Relaxed structures from a DFT study of EtCpH adsorbed on Ir(111)

They can include metastable forms and reference structures, such as a clean host or a free molecule. Learned potentials proposed many of the starting structures, and made any amorphous part.

A slab (C7H10Ir96), relaxed in rev-vdW-DF2 with the first 64 atoms held:
113
Lattice="10.9144 0 0 -5.4572 9.4522 0 0 0 30" pbc="T T F"
Ir 1.364 0.788 6
Ir 4.093 0.788 6
Ir 6.822 0.788 6
Ir 9.55 0.788 6
Ir 0 3.151 6
Ir 2.729 3.151 6
Ir 5.457 3.151 6
Ir 8.186 3.151 6
Ir -1.364 5.514 6
Ir 1.364 5.514 6
Ir 4.093 5.514 6
Ir 6.822 5.514 6
Ir -2.729 7.877 6
Ir 0 7.877 6
Ir 2.729 7.877 6
Ir 5.457 7.877 6
Ir 0 0 8.228
Ir 2.729 0 8.228
Ir 5.457 0 8.228
Ir 8.186 0 8.228
Ir -1.364 2.363 8.228
Ir 1.364 2.363 8.228
Ir 4.093 2.363 8.228
Ir 6.822 2.363 8.228
Ir -2.729 4.726 8.228
Ir 0 4.726 8.228
Ir 2.729 4.726 8.228
Ir 5.457 4.726 8.228
Ir -4.093 7.089 8.228
Ir -1.364 7.089 8.228
Ir 1.364 7.089 8.228
Ir 4.093 7.089 8.228
Ir 0 1.575 10.456
Ir 2.729 1.575 10.456
Ir 5.457 1.575 10.456
Ir 8.186 1.575 10.456
Ir -1.364 3.938 10.456
Ir 1.364 3.938 10.456
Ir 4.093 3.938 10.456
Ir 6.822 3.938 10.456
Ir -2.729 6.301 10.456
Ir 0 6.301 10.456
Ir 2.729 6.301 10.456
Ir 5.457 6.301 10.456
Ir -4.093 8.665 10.456
Ir -1.364 8.665 10.456
Ir 1.364 8.665 10.456
Ir 4.093 8.665 10.456
Ir 1.364 0.788 12.684
Ir 4.093 0.788 12.684
Ir 6.822 0.788 12.684
Ir 9.55 0.788 12.684
Ir 0 3.151 12.684
Ir 2.729 3.151 12.684
Ir 5.457 3.151 12.684
Ir 8.186 3.151 12.684
Ir -1.364 5.514 12.684
Ir 1.364 5.514 12.684
Ir 4.093 5.514 12.684
Ir 6.822 5.514 12.684
Ir -2.729 7.877 12.684
Ir 0 7.877 12.684
Ir 2.729 7.877 12.684
Ir 5.457 7.877 12.684
Ir -1.359 2.367 14.888
Ir 1.367 2.364 14.901
Ir 4.101 2.355 14.894
Ir 6.827 2.359 14.895
Ir -2.713 4.74 14.907
Ir 0.005 4.74 14.903
Ir 2.728 4.728 14.894
Ir 5.467 4.728 14.893
Ir -4.069 7.086 14.91
Ir -1.357 7.093 14.93
Ir 1.347 7.081 14.908
Ir 4.096 7.084 14.903
Ir -5.44 9.439 14.911
Ir -2.717 9.443 14.908
Ir -0.023 9.427 14.938
Ir 2.72 9.44 14.898
Ir 0.005 1.573 17.079
Ir 2.732 1.605 17.073
Ir 5.483 1.598 17.073
Ir 8.207 1.564 17.074
Ir -1.349 3.893 17.06
Ir 1.383 3.929 17.08
Ir 4.107 3.942 17.076
Ir 6.825 3.933 17.073
Ir -2.706 6.249 17.14
Ir 2.748 6.294 17.081
Ir 5.456 6.287 17.078
Ir -4.115 8.682 17.072
Ir 1.401 8.661 17.069
Ir 4.102 8.657 17.08
Ir 0.024 6.277 17.185
Ir -1.353 8.726 17.282
C -0.569 6.386 19.234
C -2.081 6.514 19.156
C -2.344 7.964 19.21
H 5.852 1.71 19.367
H -3.338 8.359 19.458
C -1.143 8.715 19.471
H 0.946 7.978 19.605
H -0.214 5.472 19.727
H 3.41 1.185 19.807
H -2.701 5.858 19.782
C -0.086 7.693 19.877
C 4.212 0.561 20.244
C 5.495 1.367 20.364
H 6.316 0.782 20.806
H 5.339 2.272 20.968
H -0.113 7.595 20.986
H 3.87 0.285 21.262

A slab (C7H10Ir96), relaxed in rev-vdW-DF2 with the first 64 atoms held:
113
Lattice="10.9144 0 0 -5.4572 9.4522 0 0 0 30" pbc="T T F"
Ir 1.364 0.788 6
Ir 4.093 0.788 6
Ir 6.822 0.788 6
Ir 9.55 0.788 6
Ir 0 3.151 6
Ir 2.729 3.151 6
Ir 5.457 3.151 6
Ir 8.186 3.151 6
Ir -1.364 5.514 6
Ir 1.364 5.514 6
Ir 4.093 5.514 6
Ir 6.822 5.514 6
Ir -2.729 7.877 6
Ir 0 7.877 6
Ir 2.729 7.877 6
Ir 5.457 7.877 6
Ir 0 0 8.228
Ir 2.729 0 8.228
Ir 5.457 0 8.228
Ir 8.186 0 8.228
Ir -1.364 2.363 8.228
Ir 1.364 2.363 8.228
Ir 4.093 2.363 8.228
Ir 6.822 2.363 8.228
Ir -2.729 4.726 8.228
Ir 0 4.726 8.228
Ir 2.729 4.726 8.228
Ir 5.457 4.726 8.228
Ir -4.093 7.089 8.228
Ir -1.364 7.089 8.228
Ir 1.364 7.089 8.228
Ir 4.093 7.089 8.228
Ir 0 1.575 10.456
Ir 2.729 1.575 10.456
Ir 5.457 1.575 10.456
Ir 8.186 1.575 10.456
Ir -1.364 3.938 10.456
Ir 1.364 3.938 10.456
Ir 4.093 3.938 10.456
Ir 6.822 3.938 10.456
Ir -2.729 6.301 10.456
Ir 0 6.301 10.456
Ir 2.729 6.301 10.456
Ir 5.457 6.301 10.456
Ir -4.093 8.665 10.456
Ir -1.364 8.665 10.456
Ir 1.364 8.665 10.456
Ir 4.093 8.665 10.456
Ir 1.364 0.788 12.684
Ir 4.093 0.788 12.684
Ir 6.822 0.788 12.684
Ir 9.55 0.788 12.684
Ir 0 3.151 12.684
Ir 2.729 3.151 12.684
Ir 5.457 3.151 12.684
Ir 8.186 3.151 12.684
Ir -1.364 5.514 12.684
Ir 1.364 5.514 12.684
Ir 4.093 5.514 12.684
Ir 6.822 5.514 12.684
Ir -2.729 7.877 12.684
Ir 0 7.877 12.684
Ir 2.729 7.877 12.684
Ir 5.457 7.877 12.684
Ir 6.833 2.347 14.903
Ir 9.542 2.348 14.914
Ir 1.357 2.354 14.895
Ir 4.103 2.353 14.899
Ir 0.004 4.725 14.899
Ir 2.731 4.736 14.897
Ir 5.459 4.724 14.898
Ir 8.189 4.718 14.894
Ir -4.093 7.088 14.895
Ir -1.351 7.092 14.896
Ir 1.375 7.11 14.917
Ir 4.092 7.105 14.902
Ir -2.726 9.448 14.905
Ir 0.028 9.44 14.919
Ir 5.445 9.442 14.914
Ir 2.737 9.45 14.936
Ir 0.024 1.579 17.07
Ir 2.731 1.574 17.08
Ir 5.428 1.588 17.058
Ir -1.351 3.948 17.079
Ir 1.374 3.926 17.08
Ir 4.099 3.929 17.076
Ir 6.827 3.949 17.073
Ir -2.714 6.29 17.076
Ir -0.005 6.288 17.079
Ir 2.736 6.254 17.057
Ir 5.473 6.277 17.071
Ir -1.367 8.648 17.078
Ir -4.064 8.654 17.08
Ir 8.184 1.605 17.161
Ir 4.145 8.643 17.188
Ir 1.387 8.655 17.263
C 7.94 1.233 19.245
C 6.981 0.076 19.275
C 2.289 8.312 19.275
C 3.761 8.643 19.31
H -4.334 8.389 19.489
H 10.14 1.209 19.568
H 4.648 6.694 19.64
H 5.985 0.158 19.715
H 7.575 2.15 19.724
H 1.917 7.371 19.689
C 9.226 0.644 19.82
C 4.616 7.683 20.135
C 6.029 8.171 20.429
H 9.146 0.622 20.931
H 6.606 7.405 20.968
H -4.884 9.094 21.026
H 4.091 7.521 21.1

A slab (C7H10Ir96), relaxed in rev-vdW-DF2 with the first 64 atoms held:
113
Lattice="10.9144 0 0 -5.4572 9.4522 0 0 0 30" pbc="T T F"
Ir 1.364 0.788 6
Ir 4.093 0.788 6
Ir 6.822 0.788 6
Ir 9.55 0.788 6
Ir 0 3.151 6
Ir 2.729 3.151 6
Ir 5.457 3.151 6
Ir 8.186 3.151 6
Ir -1.364 5.514 6
Ir 1.364 5.514 6
Ir 4.093 5.514 6
Ir 6.822 5.514 6
Ir -2.729 7.877 6
Ir 0 7.877 6
Ir 2.729 7.877 6
Ir 5.457 7.877 6
Ir 0 0 8.228
Ir 2.729 0 8.228
Ir 5.457 0 8.228
Ir 8.186 0 8.228
Ir -1.364 2.363 8.228
Ir 1.364 2.363 8.228
Ir 4.093 2.363 8.228
Ir 6.822 2.363 8.228
Ir -2.729 4.726 8.228
Ir 0 4.726 8.228
Ir 2.729 4.726 8.228
Ir 5.457 4.726 8.228
Ir -4.093 7.089 8.228
Ir -1.364 7.089 8.228
Ir 1.364 7.089 8.228
Ir 4.093 7.089 8.228
Ir 0 1.575 10.456
Ir 2.729 1.575 10.456
Ir 5.457 1.575 10.456
Ir 8.186 1.575 10.456
Ir -1.364 3.938 10.456
Ir 1.364 3.938 10.456
Ir 4.093 3.938 10.456
Ir 6.822 3.938 10.456
Ir -2.729 6.301 10.456
Ir 0 6.301 10.456
Ir 2.729 6.301 10.456
Ir 5.457 6.301 10.456
Ir -4.093 8.665 10.456
Ir -1.364 8.665 10.456
Ir 1.364 8.665 10.456
Ir 4.093 8.665 10.456
Ir 1.364 0.788 12.684
Ir 4.093 0.788 12.684
Ir 6.822 0.788 12.684
Ir 9.55 0.788 12.684
Ir 0 3.151 12.684
Ir 2.729 3.151 12.684
Ir 5.457 3.151 12.684
Ir 8.186 3.151 12.684
Ir -1.364 5.514 12.684
Ir 1.364 5.514 12.684
Ir 4.093 5.514 12.684
Ir 6.822 5.514 12.684
Ir -2.729 7.877 12.684
Ir 0 7.877 12.684
Ir 2.729 7.877 12.684
Ir 5.457 7.877 12.684
Ir 5.462 0.014 14.905
Ir -1.362 2.363 14.892
Ir 1.376 2.362 14.894
Ir 4.11 2.379 14.912
Ir 6.827 2.373 14.907
Ir 0.002 4.723 14.902
Ir 2.751 4.722 14.907
Ir 5.466 4.723 14.928
Ir 8.161 4.708 14.931
Ir -1.372 7.08 14.897
Ir 1.372 7.083 14.895
Ir 4.106 7.076 14.904
Ir 6.814 7.067 14.914
Ir -5.45 9.442 14.894
Ir 2.735 9.448 14.902
Ir -2.723 9.451 14.9
Ir 5.475 1.531 17.066
Ir 8.223 1.542 17.071
Ir 0.022 1.565 17.076
Ir 2.731 1.562 17.081
Ir -1.316 3.932 17.071
Ir 1.373 3.925 17.077
Ir -2.699 6.311 17.067
Ir 0.011 6.3 17.079
Ir 2.708 6.315 17.064
Ir -4.078 8.67 17.079
Ir -1.353 8.658 17.081
Ir 1.375 8.652 17.079
Ir 4.109 8.666 17.077
Ir 4.071 3.962 17.157
Ir 5.455 6.313 17.177
Ir 6.894 3.902 17.271
C 5.817 3.435 19.232
C 4.67 4.363 19.167
C 5.287 5.751 19.228
H 5.686 2.371 19.471
C 7.055 4.131 19.453
H -3.49 6.312 19.559
H 8.312 2.419 19.717
H 4.664 6.505 19.725
H -1.742 3.959 19.792
H 3.801 4.146 19.805
C 6.675 5.552 19.85
C 8.238 3.453 20.103
H 6.587 5.595 20.957
C 8.151 3.422 21.635
H 8.984 2.836 22.046
H 7.211 2.956 21.969
H 8.205 4.431 22.068

A slab (C7H10Ir96), relaxed in rev-vdW-DF2 with the first 64 atoms held:
113
Lattice="10.9144 0 0 -5.4572 9.4522 0 0 0 30" pbc="T T F"
Ir 1.364 0.788 6
Ir 4.093 0.788 6
Ir 6.822 0.788 6
Ir 9.55 0.788 6
Ir 0 3.151 6
Ir 2.729 3.151 6
Ir 5.457 3.151 6
Ir 8.186 3.151 6
Ir -1.364 5.514 6
Ir 1.364 5.514 6
Ir 4.093 5.514 6
Ir 6.822 5.514 6
Ir -2.729 7.877 6
Ir 0 7.877 6
Ir 2.729 7.877 6
Ir 5.457 7.877 6
Ir 0 0 8.228
Ir 2.729 0 8.228
Ir 5.457 0 8.228
Ir 8.186 0 8.228
Ir -1.364 2.363 8.228
Ir 1.364 2.363 8.228
Ir 4.093 2.363 8.228
Ir 6.822 2.363 8.228
Ir -2.729 4.726 8.228
Ir 0 4.726 8.228
Ir 2.729 4.726 8.228
Ir 5.457 4.726 8.228
Ir -4.093 7.089 8.228
Ir -1.364 7.089 8.228
Ir 1.364 7.089 8.228
Ir 4.093 7.089 8.228
Ir 0 1.575 10.456
Ir 2.729 1.575 10.456
Ir 5.457 1.575 10.456
Ir 8.186 1.575 10.456
Ir -1.364 3.938 10.456
Ir 1.364 3.938 10.456
Ir 4.093 3.938 10.456
Ir 6.822 3.938 10.456
Ir -2.729 6.301 10.456
Ir 0 6.301 10.456
Ir 2.729 6.301 10.456
Ir 5.457 6.301 10.456
Ir -4.093 8.665 10.456
Ir -1.364 8.665 10.456
Ir 1.364 8.665 10.456
Ir 4.093 8.665 10.456
Ir 1.364 0.788 12.684
Ir 4.093 0.788 12.684
Ir 6.822 0.788 12.684
Ir 9.55 0.788 12.684
Ir 0 3.151 12.684
Ir 2.729 3.151 12.684
Ir 5.457 3.151 12.684
Ir 8.186 3.151 12.684
Ir -1.364 5.514 12.684
Ir 1.364 5.514 12.684
Ir 4.093 5.514 12.684
Ir 6.822 5.514 12.684
Ir -2.729 7.877 12.684
Ir 0 7.877 12.684
Ir 2.729 7.877 12.684
Ir 5.457 7.877 12.684
Ir 0.016 0.016 14.91
Ir 2.735 0.011 14.906
Ir 5.459 0.001 14.892
Ir 4.072 2.348 14.927
Ir -1.344 2.36 14.904
Ir 1.374 2.359 14.933
Ir 6.824 2.361 14.902
Ir -2.721 4.72 14.898
Ir 0.013 4.712 14.905
Ir 2.716 4.701 14.915
Ir 5.449 4.717 14.896
Ir -4.088 7.103 14.902
Ir -1.357 7.084 14.904
Ir 1.373 7.08 14.892
Ir 4.097 7.087 14.9
Ir 2.741 9.451 14.893
Ir 5.504 1.564 17.075
Ir 8.193 1.561 17.076
Ir -1.386 3.949 17.067
Ir 4.12 3.949 17.065
Ir 6.828 3.937 17.079
Ir -2.722 6.291 17.079
Ir 0.015 6.309 17.074
Ir 2.747 6.303 17.075
Ir 5.469 6.295 17.079
Ir -4.075 8.621 17.062
Ir -1.326 8.638 17.071
Ir 4.095 8.649 17.081
Ir 1.385 8.66 17.075
Ir -0.021 1.593 17.155
Ir 1.343 3.952 17.213
Ir 2.796 1.552 17.259
C 1.788 1.069 19.217
C 0.593 1.939 19.162
C 1.111 3.374 19.291
C 2.972 1.85 19.408
H 0.515 6.275 19.427
H 1.715 0.003 19.462
H 3.229 4.039 19.593
H -0.844 4.199 19.678
H 3.895 1.41 19.791
H -0.257 1.658 19.803
C 2.536 3.226 19.868
C 0.17 4.235 20.127
C 0.574 5.681 20.364
H 1.61 5.771 20.728
H 2.479 3.212 20.98
H 0.08 3.726 21.11
H -0.095 6.162 21.092
